Relaxed structures from a DFT study of these cases:
- the reaction Zr* + CH3OH(g) → Zr(OCH3)* + H* (on O) at a top Zr atom (originally bonded to 6 O) on bare monoclinic ZrO2(-111)
- a top Zr atom (originally bonded to 6 O) carrying 1 OCH3 (the surface has 1 H on its O atoms) on bare monoclinic ZrO2(-111)

They can include metastable forms and reference structures, such as a clean host or a free molecule. Learned potentials proposed many of the starting structures, and made any amorphous part.

A slab (CH4O73Zr36), relaxed in r2SCAN+rVV10 with the first 36 atoms held:
114
Lattice="11.9703 0 0 -4.9808 11.1149 0 0 0 27.5" pbc="T T F"
O 8.003 3.232 6
O 2.352 6.937 6
O -3.298 10.642 6
O 10.682 0.442 6.446
O 5.031 4.147 6.446
O -0.619 7.852 6.446
O 4.436 0.532 6.537
O -1.214 4.237 6.537
O 5.106 7.942 6.537
O 8.232 0.659 6.926
Zr 9.528 2.347 6.899
O 2.582 4.364 6.926
Zr 3.877 6.052 6.899
O -3.069 8.069 6.926
Zr -1.773 9.757 6.899
O 1.8 2.027 7.142
O 8.12 5.732 7.142
O 2.47 9.437 7.142
Zr 3.832 2.599 7.155
Zr -1.819 6.304 7.155
Zr 4.501 10.009 7.155
Zr 6.307 0.128 7.431
Zr 0.589 0.353 7.428
Zr 0.657 3.833 7.431
Zr 6.909 4.058 7.428
Zr 6.976 7.538 7.431
Zr 1.258 7.763 7.428
O 5.876 2.143 7.948
O 0.226 5.848 7.948
O 6.546 9.553 7.948
O -0.562 2.257 8.149
O 5.758 5.962 8.149
O 0.108 9.667 8.149
O 8.593 3.098 8.498
O 2.943 6.803 8.498
O -2.708 10.508 8.498
O 3.779 2.978 9.125
O -1.87 6.674 9.138
O 4.441 10.372 9.145
O 6.701 0.212 9.513
O 1.044 3.921 9.511
O 7.367 7.635 9.512
O 0.246 0.311 9.736
O 6.551 4.01 9.736
O 0.923 7.729 9.735
Zr -0.108 5.779 10.042
Zr 6.206 9.486 10.045
O 4.246 0.463 10.144
Zr 5.554 2.065 10.054
O -1.394 4.183 10.203
O 4.919 7.884 10.183
Zr -0.296 2.309 10.309
Zr 6.059 6 10.314
Zr 0.391 9.71 10.287
Zr 8.595 3.613 10.507
Zr 2.977 7.33 10.52
Zr -2.675 11.009 10.487
O 9.744 1.726 10.59
O -1.557 9.14 10.628
Zr 2.805 3.844 10.727
O 4.112 5.424 10.66
Zr 8.444 0.154 10.783
Zr -2.864 7.529 10.769
O 1.764 1.892 11.075
O 8.117 5.603 11.059
O 2.452 9.315 11.099
O 7.306 1.984 11.292
O 1.656 5.703 11.285
O -4.001 9.4 11.303
O 4.455 2.818 11.632
O -1.066 6.667 11.656
O 5.252 10.368 11.675
O 6.139 6.646 12.298
O 0.443 10.3 12.305
O -0.237 2.799 12.367
O 9.005 3.642 12.596
O -2.393 11.092 12.627
O 3.28 7.365 12.657
O 2.458 3.762 12.845
O 8.127 0.105 12.897
O -3.17 7.474 12.874
O 6.42 3.959 13.091
Zr 1.526 1.799 13.249
Zr 7.762 5.497 13.443
Zr 2.041 5.776 13.362
Zr 2.142 9.287 13.374
Zr -3.589 9.483 13.374
Zr 7.706 2.147 13.459
Zr 4.527 3.362 13.58
Zr -1.096 7.052 13.62
O 0.928 7.599 13.665
Zr 5.219 10.73 13.65
O 0.298 0.203 13.759
Zr -1.319 3.602 13.898
O 0.145 5.202 13.882
Zr 5.159 7.284 13.882
Zr -0.479 11.01 13.914
O 5.804 1.667 14.022
O 6.485 8.96 13.952
O 9.755 1.596 14.208
O 3.919 5.367 14.241
O -1.703 9.134 14.248
O 3.308 1.753 14.324
O -2.251 5.546 14.316
O 4.005 9.179 14.352
O 6.612 6.284 14.827
O 1.034 10.121 14.803
O 0.367 2.68 14.946
O 8.2 3.612 14.957
H 0.117 1.928 15.493
C 7.796 3.667 16.308
H 6.707 3.772 16.39
H 8.101 2.759 16.842
H 8.247 4.538 16.794

A slab (CH4O73Zr36), relaxed in r2SCAN+rVV10 with the first 36 atoms held:
114
Lattice="11.9703 0 0 -4.9808 11.1149 0 0 0 27.5" pbc="T T F"
O 8.003 3.232 6
O 2.352 6.937 6
O -3.298 10.642 6
O 10.682 0.442 6.446
O 5.031 4.147 6.446
O -0.619 7.852 6.446
O 4.436 0.532 6.537
O -1.214 4.237 6.537
O 5.106 7.942 6.537
O 8.232 0.659 6.926
Zr 9.528 2.347 6.899
O 2.582 4.364 6.926
Zr 3.877 6.052 6.899
O -3.069 8.069 6.926
Zr -1.773 9.757 6.899
O 1.8 2.027 7.142
O 8.12 5.732 7.142
O 2.47 9.437 7.142
Zr 3.832 2.599 7.155
Zr -1.819 6.304 7.155
Zr 4.501 10.009 7.155
Zr 6.307 0.128 7.431
Zr 0.589 0.353 7.428
Zr 0.657 3.833 7.431
Zr 6.909 4.058 7.428
Zr 6.976 7.538 7.431
Zr 1.258 7.763 7.428
O 5.876 2.143 7.948
O 0.226 5.848 7.948
O 6.546 9.553 7.948
O -0.562 2.257 8.149
O 5.758 5.962 8.149
O 0.108 9.667 8.149
O 8.593 3.098 8.498
O 2.943 6.803 8.498
O -2.708 10.508 8.498
O 3.78 2.982 9.121
O -1.87 6.677 9.14
O 4.443 10.377 9.147
O 6.701 0.21 9.512
O 1.043 3.921 9.508
O 7.365 7.636 9.513
O 0.246 0.307 9.734
O 6.549 4.011 9.734
O 0.924 7.731 9.736
Zr -0.112 5.778 10.043
Zr 6.203 9.486 10.047
O 4.247 0.461 10.145
Zr 5.558 2.065 10.054
O -1.394 4.183 10.198
O 4.917 7.885 10.18
Zr -0.293 2.304 10.291
Zr 6.06 5.999 10.318
Zr 0.392 9.71 10.287
Zr 8.591 3.614 10.513
Zr 2.975 7.335 10.518
Zr -2.671 11.003 10.485
O 9.752 1.726 10.594
O -1.556 9.136 10.629
Zr 2.805 3.847 10.722
O 4.111 5.429 10.666
Zr 8.443 0.16 10.788
Zr -2.868 7.524 10.775
O 1.771 1.886 11.066
O 8.116 5.606 11.057
O 2.456 9.322 11.101
O 7.308 1.982 11.285
O 1.654 5.706 11.283
O -4.001 9.396 11.308
O 4.445 2.816 11.624
O -1.071 6.659 11.666
O 5.251 10.371 11.684
O -0.21 2.816 12.344
O 6.137 6.663 12.299
O 0.444 10.293 12.304
O 9.013 3.635 12.594
O -2.387 11.088 12.63
O 3.272 7.377 12.658
O 2.461 3.767 12.843
O 8.137 0.125 12.909
O -3.177 7.464 12.886
O 6.417 3.974 13.028
Zr 1.548 1.796 13.24
Zr 2.046 5.785 13.357
Zr 2.134 9.293 13.373
Zr -3.593 9.481 13.377
Zr 7.711 2.169 13.48
Zr 7.737 5.496 13.464
Zr 4.535 3.367 13.566
Zr -1.11 7.039 13.631
O 0.292 0.217 13.741
O 0.917 7.603 13.662
Zr 5.214 10.748 13.655
Zr -1.27 3.603 13.852
O 0.148 5.213 13.888
Zr 5.151 7.302 13.88
Zr -0.478 11.019 13.907
O 5.783 1.658 13.959
O 6.477 8.983 13.96
O 9.74 1.651 14.241
O 3.921 5.379 14.229
O -1.712 9.122 14.249
O 3.308 1.759 14.326
O -2.27 5.5 14.32
O 4.002 9.195 14.351
O 6.6 6.315 14.835
O 1.032 10.131 14.805
O 0.391 2.682 14.927
O 7.912 3.61 15.011
H 0.134 1.94 15.484
H 9.548 3.529 16.325
C 8.448 3.657 16.306
H 8.227 4.624 16.766
H 8.035 2.859 16.931

A slab (CH4O73Zr36), relaxed in r2SCAN+rVV10 with the first 36 atoms held:
114
Lattice="11.9703 0 0 -4.9808 11.1149 0 0 0 27.5" pbc="T T F"
O 8.003 3.232 6
O 2.352 6.937 6
O -3.298 10.642 6
O 10.682 0.442 6.446
O 5.031 4.147 6.446
O -0.619 7.852 6.446
O 4.436 0.532 6.537
O -1.214 4.237 6.537
O 5.106 7.942 6.537
O 8.232 0.659 6.926
Zr 9.528 2.347 6.899
O 2.582 4.364 6.926
Zr 3.877 6.052 6.899
O -3.069 8.069 6.926
Zr -1.773 9.757 6.899
O 1.8 2.027 7.142
O 8.12 5.732 7.142
O 2.47 9.437 7.142
Zr 3.832 2.599 7.155
Zr -1.819 6.304 7.155
Zr 4.501 10.009 7.155
Zr 6.307 0.128 7.431
Zr 0.589 0.353 7.428
Zr 0.657 3.833 7.431
Zr 6.909 4.058 7.428
Zr 6.976 7.538 7.431
Zr 1.258 7.763 7.428
O 5.876 2.143 7.948
O 0.226 5.848 7.948
O 6.546 9.553 7.948
O -0.562 2.257 8.149
O 5.758 5.962 8.149
O 0.108 9.667 8.149
O 8.593 3.098 8.498
O 2.943 6.803 8.498
O -2.708 10.508 8.498
O 3.781 2.984 9.121
O -1.869 6.678 9.141
O 4.444 10.38 9.145
O 6.701 0.212 9.51
O 1.043 3.922 9.508
O 7.367 7.636 9.513
O 0.245 0.307 9.735
O 6.549 4.013 9.733
O 0.924 7.731 9.735
Zr -0.112 5.779 10.043
Zr 6.203 9.487 10.048
O 4.246 0.462 10.139
Zr 5.558 2.066 10.053
O -1.394 4.182 10.193
O 4.916 7.885 10.171
Zr -0.294 2.305 10.293
Zr 6.059 6.001 10.318
Zr 0.393 9.712 10.287
Zr 8.592 3.617 10.513
Zr 2.977 7.338 10.516
Zr -2.669 11.003 10.486
O 9.754 1.726 10.6
O -1.553 9.134 10.633
Zr 2.805 3.849 10.72
O 4.111 5.43 10.67
Zr 8.443 0.161 10.785
Zr -2.867 7.523 10.775
O 1.769 1.886 11.065
O 8.114 5.608 11.056
O 2.456 9.324 11.096
O 7.309 1.986 11.28
O 1.652 5.708 11.281
O -3.997 9.396 11.305
O 4.442 2.813 11.622
O -1.072 6.646 11.674
O 5.238 10.356 11.682
O 6.14 6.679 12.296
O 0.453 10.313 12.299
O -0.212 2.832 12.351
O 9.013 3.644 12.59
O -2.363 11.087 12.633
O 3.282 7.384 12.655
O 2.462 3.776 12.838
O 8.136 0.131 12.906
O -3.176 7.466 12.886
O 6.416 3.982 13.019
Zr 1.548 1.79 13.237
Zr 2.048 5.796 13.349
Zr 2.14 9.302 13.367
Zr -3.592 9.482 13.371
Zr 7.711 2.176 13.47
Zr 7.74 5.5 13.458
O 0.276 0.222 13.633
Zr 4.535 3.376 13.56
Zr -1.107 7.049 13.637
O 0.915 7.617 13.621
Zr 5.218 10.763 13.651
Zr -1.269 3.596 13.865
Zr 5.158 7.316 13.881
Zr -0.472 11.028 13.904
O 5.779 1.666 13.955
O 0.172 5.233 13.978
O 6.486 8.995 13.983
O 9.736 1.667 14.217
O 3.911 5.386 14.237
O -1.708 9.116 14.248
O 3.3 1.78 14.336
O -2.262 5.493 14.307
O 4.006 9.201 14.348
O 6.601 6.317 14.831
O 1.032 10.129 14.8
O 0.416 2.656 14.922
O 7.908 3.613 15.006
H 0.933 3.236 15.488
H 9.559 3.547 16.304
C 8.455 3.645 16.297
H 8.211 4.594 16.781
H 8.073 2.819 16.905

A slab (CH4O73Zr36), relaxed in r2SCAN+rVV10 with the first 36 atoms held:
114
Lattice="11.9703 0 0 -4.9808 11.1149 0 0 0 27.5" pbc="T T F"
O 8.003 3.232 6
O 2.352 6.937 6
O -3.298 10.642 6
O 10.682 0.442 6.446
O 5.031 4.147 6.446
O -0.619 7.852 6.446
O 4.436 0.532 6.537
O -1.214 4.237 6.537
O 5.106 7.942 6.537
O 8.232 0.659 6.926
Zr 9.528 2.347 6.899
O 2.582 4.364 6.926
Zr 3.877 6.052 6.899
O -3.069 8.069 6.926
Zr -1.773 9.757 6.899
O 1.8 2.027 7.142
O 8.12 5.732 7.142
O 2.47 9.437 7.142
Zr 3.832 2.599 7.155
Zr -1.819 6.304 7.155
Zr 4.501 10.009 7.155
Zr 6.307 0.128 7.431
Zr 0.589 0.353 7.428
Zr 0.657 3.833 7.431
Zr 6.909 4.058 7.428
Zr 6.976 7.538 7.431
Zr 1.258 7.763 7.428
O 5.876 2.143 7.948
O 0.226 5.848 7.948
O 6.546 9.553 7.948
O -0.562 2.257 8.149
O 5.758 5.962 8.149
O 0.108 9.667 8.149
O 8.593 3.098 8.498
O 2.943 6.803 8.498
O -2.708 10.508 8.498
O 3.781 2.973 9.127
O -1.871 6.678 9.139
O 4.437 10.365 9.143
O 6.697 0.206 9.515
O 1.045 3.928 9.508
O 7.368 7.633 9.514
O 0.237 0.304 9.739
O 6.555 4.014 9.744
O 0.925 7.73 9.727
Zr -0.111 5.777 10.041
Zr 6.209 9.484 10.046
Zr 5.557 2.067 10.053
O 4.249 0.464 10.173
O -1.397 4.188 10.184
O 4.923 7.875 10.184
Zr -0.284 2.31 10.309
Zr 6.061 5.998 10.318
Zr 0.376 9.709 10.285
Zr 8.606 3.617 10.52
Zr 2.983 7.303 10.491
Zr -2.692 11.03 10.504
O 9.746 1.72 10.591
O -1.561 9.144 10.617
Zr 2.792 3.822 10.738
O 4.11 5.422 10.657
Zr 8.452 0.164 10.772
Zr -2.859 7.536 10.77
O 1.755 1.901 11.068
O 8.122 5.609 11.073
O 2.452 9.297 11.094
O 7.307 1.981 11.291
O 1.656 5.708 11.287
O -4.002 9.397 11.309
O 4.468 2.827 11.636
O -1.047 6.691 11.655
O 5.221 10.336 11.671
O -0.268 2.843 12.331
O 6.142 6.624 12.313
O 0.45 10.244 12.339
O 8.983 3.642 12.599
O 3.266 7.384 12.644
O -2.35 11.06 12.63
O 2.469 3.785 12.849
O 8.09 0.064 12.887
O -3.148 7.482 12.884
O 6.42 3.936 13.17
Zr 2.228 9.219 13.258
Zr 1.384 1.902 13.386
Zr 7.798 5.471 13.445
Zr 2.045 5.785 13.365
Zr -3.591 9.479 13.384
Zr 7.716 2.135 13.454
O 0.265 0.17 13.609
Zr 4.516 3.344 13.583
Zr -1.084 7.045 13.624
Zr 5.219 10.72 13.645
O 0.961 7.649 13.781
Zr -0.594 11.056 13.827
O 0.146 5.273 13.853
Zr 5.195 7.252 13.913
O 5.79 1.584 13.966
Zr -1.271 3.569 13.969
O 6.495 8.949 14
O 9.718 1.552 14.155
O 3.924 5.383 14.246
O 3.303 1.755 14.318
O -2.238 5.562 14.342
O -1.685 9.172 14.299
O 3.99 9.15 14.353
O 0.323 2.707 14.828
O 6.644 6.268 14.841
O 1.028 10.117 14.926
O 8.267 3.584 14.968
H 0.768 9.378 15.486
C 7.867 3.639 16.32
H 6.778 3.743 16.403
H 8.317 4.511 16.805
H 8.176 2.732 16.854
